Relaxed structures: P4/nmm TmOI(001) on Pnma SrH2(001)

5 cells of TmOI(001) on 3 of SrH2(001), with [100] along [010]; the film is strained by −0.6% and −1.6% in the plane and +1.3% along its normal. The learned potential PET-MAD placed the film on the substrate, for up to three pairs of terminations. DFT then relaxed up to 6 Å on each side of the interface, with the rest of the substrate held and the rest of the film rigid, and the same atoms of each slab alone.

The interface (60 H, 20 I, 20 O, 30 Sr and 20 Tm atoms), relaxed in r2SCAN+rVV10:
150
Lattice="3.8313 0 0 0 18.957 0 0 0 48" pbc="T T F"
H 0.965 6.107 6.595
H 0.965 12.426 6.595
H 0.965 18.745 6.595
H 2.874 2.343 7.046
Sr 2.876 4.748 6.99
H 2.874 8.662 7.046
Sr 2.876 11.067 6.99
H 2.874 14.981 7.046
Sr 2.876 17.386 6.99
H 0.958 4.014 8.229
H 0.958 10.333 8.229
H 0.958 16.652 8.229
Sr 0.959 1.609 8.384
Sr 0.959 7.928 8.384
Sr 0.959 14.247 8.384
H 2.87 6.146 9.011
H 2.87 12.465 9.011
H 2.87 18.784 9.011
H 2.872 3.001 10.013
H 2.872 9.32 10.013
H 2.872 15.639 10.013
Sr 0.958 4.798 10.485
Sr 0.958 11.117 10.485
Sr 0.958 17.436 10.485
H 0.958 0.925 10.759
H 0.958 7.244 10.759
H 0.958 13.563 10.759
H 2.874 5.398 11.784
H 2.874 11.717 11.784
H 2.874 18.036 11.784
Sr 2.874 1.513 12.085
Sr 2.874 7.832 12.085
Sr 2.874 14.151 12.085
H 0.958 3.328 12.564
H 0.958 9.647 12.564
H 0.958 15.966 12.564
H 0.958 0.169 13.611
H 0.958 6.488 13.611
H 0.958 12.807 13.611
Sr 2.874 4.673 14.089
Sr 2.874 10.992 14.089
Sr 2.874 17.311 14.089
H 2.874 2.239 14.391
H 2.874 8.558 14.391
H 2.874 14.877 14.391
H 0.958 4.08 15.427
H 0.958 10.399 15.427
H 0.958 16.718 15.427
Sr 0.958 1.646 15.729
Sr 0.958 7.965 15.729
Sr 0.958 14.284 15.729
H 2.874 6.15 16.207
H 2.874 12.469 16.207
H 2.874 18.788 16.207
H 2.874 2.991 17.254
H 2.874 9.31 17.254
H 2.874 15.629 17.254
Sr 0.958 4.806 17.732
Sr 0.958 11.125 17.732
Sr 0.958 17.444 17.732
H 0.958 0.921 18.034
H 0.958 7.24 18.034
H 0.958 13.559 18.034
H 2.874 11.706 19.044
H 2.873 5.38 19.089
H 2.873 18.029 19.063
Sr 2.873 1.516 19.349
Sr 2.874 7.828 19.345
Sr 2.874 14.151 19.326
H 0.959 15.956 19.846
H 0.956 3.325 19.885
H 0.959 9.635 19.855
H 0.962 12.819 20.722
H 0.955 0.181 20.769
H 0.959 6.508 20.807
Sr 2.876 11.019 21.365
Sr 2.871 17.316 21.397
Sr 2.87 4.702 21.455
H 2.869 2.296 21.638
H 2.876 8.64 21.609
H 2.878 14.943 21.594
Sr 0.953 1.525 22.825
Sr 0.961 7.941 22.828
H 0.96 10.369 22.826
Sr 0.965 14.176 22.773
H 0.953 16.596 22.801
H 0.952 3.97 22.903
H 2.884 12.796 22.955
H 2.87 0.093 23.107
H 2.878 6.538 23.131
I 2.805 1.573 26.023
I 2.827 9.115 25.966
I 2.792 16.71 26.005
I 2.753 5.321 26.064
I 2.745 12.929 26.051
Tm 0.866 3.468 27.941
Tm 0.866 7.208 27.926
Tm 0.865 11.031 27.921
Tm 0.865 14.828 27.938
Tm 0.868 18.59 27.917
O 0.868 1.541 28.984
O 2.782 3.444 29.011
O 0.865 5.342 29.038
O 2.782 7.233 28.993
O 0.868 9.129 28.979
O 2.781 11.022 28.974
O 0.863 12.918 29.007
O 2.78 14.821 29.007
O 0.867 16.716 29.016
O 2.784 18.604 28.975
Tm 2.783 1.543 30.062
Tm 2.781 5.34 30.094
Tm 2.783 9.126 30.06
Tm 2.779 12.92 30.074
Tm 2.783 16.717 30.083
I 0.867 3.442 31.966
I 0.867 7.233 31.966
I 0.867 11.025 31.966
I 0.867 14.816 31.966
I 0.867 18.607 31.966
I 2.782 1.546 35.251
I 2.782 5.338 35.251
I 2.782 9.129 35.251
I 2.782 12.92 35.251
I 2.782 16.712 35.251
Tm 0.866 3.442 37.157
Tm 0.866 7.233 37.157
Tm 0.866 11.024 37.157
Tm 0.866 14.816 37.157
Tm 0.866 18.607 37.157
O 0.867 1.544 38.292
O 2.783 3.44 38.277
O 0.867 5.336 38.292
O 2.783 7.231 38.277
O 0.867 9.127 38.292
O 2.783 11.023 38.277
O 0.867 12.919 38.292
O 2.783 14.814 38.277
O 0.867 16.71 38.292
O 2.783 18.606 38.277
Tm 2.783 1.544 39.416
Tm 2.783 5.335 39.416
Tm 2.783 9.127 39.416
Tm 2.783 12.918 39.416
Tm 2.783 16.709 39.416
I 0.866 3.44 41.347
I 0.866 7.232 41.347
I 0.866 11.023 41.347
I 0.866 14.815 41.347
I 0.866 18.606 41.347

The strained slab of P4/nmm TmOI(001) alone (20 I, 20 O and 20 Tm atoms), relaxed in r2SCAN+rVV10:
60
Lattice="3.8313 0 0 0 18.957 0 0 0 28.8" pbc="T T F"
I 2.8 1.544 6.814
I 2.761 5.335 6.814
I 2.808 9.126 6.814
I 2.771 12.918 6.814
I 2.786 16.709 6.814
Tm 0.87 3.439 8.715
Tm 0.87 7.231 8.715
Tm 0.87 11.022 8.715
Tm 0.87 14.814 8.715
Tm 0.871 18.605 8.715
O 0.871 1.544 9.796
O 2.785 3.439 9.783
O 0.869 5.335 9.796
O 2.786 7.231 9.782
O 0.872 9.126 9.796
O 2.786 11.022 9.783
O 0.869 12.918 9.796
O 2.785 14.813 9.783
O 0.87 16.709 9.796
O 2.786 18.605 9.783
Tm 2.786 1.544 10.865
Tm 2.785 5.335 10.865
Tm 2.787 9.126 10.865
Tm 2.785 12.918 10.865
Tm 2.786 16.709 10.865
I 0.87 3.439 12.768
I 0.87 7.231 12.768
I 0.87 11.022 12.768
I 0.87 14.814 12.768
I 0.87 18.605 12.768
I 2.786 1.544 16.053
I 2.786 5.335 16.053
I 2.786 9.127 16.053
I 2.786 12.918 16.053
I 2.786 16.709 16.053
Tm 0.87 3.439 17.959
Tm 0.87 7.231 17.959
Tm 0.87 11.022 17.959
Tm 0.87 14.813 17.959
Tm 0.87 18.605 17.959
O 0.871 1.542 19.093
O 2.787 3.438 19.079
O 0.871 5.333 19.093
O 2.787 7.229 19.079
O 0.871 9.125 19.093
O 2.787 11.02 19.079
O 0.871 12.916 19.093
O 2.787 14.812 19.079
O 0.871 16.708 19.093
O 2.787 18.603 19.079
Tm 2.787 1.541 20.218
Tm 2.787 5.333 20.218
Tm 2.787 9.124 20.218
Tm 2.787 12.915 20.218
Tm 2.787 16.707 20.218
I 0.87 3.438 22.149
I 0.87 7.229 22.149
I 0.87 11.021 22.149
I 0.87 14.812 22.149
I 0.87 18.604 22.149
